Relaxed crystal structures

Sr4TiN4 (P-1), relaxed in HSE06:
{"group": "P-1", "cell": {"a": 6.296, "b": 6.409, "c": 9.246, "alpha": 72.43, "beta": 80.29, "gamma": 67.8}, "sites": [["Sr", "2i", 0.2182, 0.4333, 0.3376], ["Sr", "2i", 0.2273, 0.9596, 0.1159], ["Sr", "2i", 0.2681, 0.7788, 0.5287], ["Sr", "2i", 0.275, 0.5099, 0.9317], ["Ti", "2i", 0.2748, 0.1541, 0.7448], ["N", "2i", 0.0379, 0.2908, 0.8869], ["N", "2i", 0.0976, 0.1778, 0.5831], ["N", "2i", 0.464, 0.3495, 0.6915], ["N", "2i", 0.4674, 0.8377, 0.8509]]}

Pr3O4Br (Cmcm), relaxed in HSE06:
{"group": "Cmcm", "cell": {"a": 4.244, "b": 12.415, "c": 12.3}, "sites": [["Pr", "4c", 0, 0.3793, 0.25], ["Pr", "8f", 0, 0.3186, 0.6023], ["O", "4c", 0, 0.5634, 0.25], ["O", "4c", 0, 0.8017, 0.25], ["O", "8f", 0, 0.2687, 0.09], ["Br", "4a", 0, 0, 0]]}
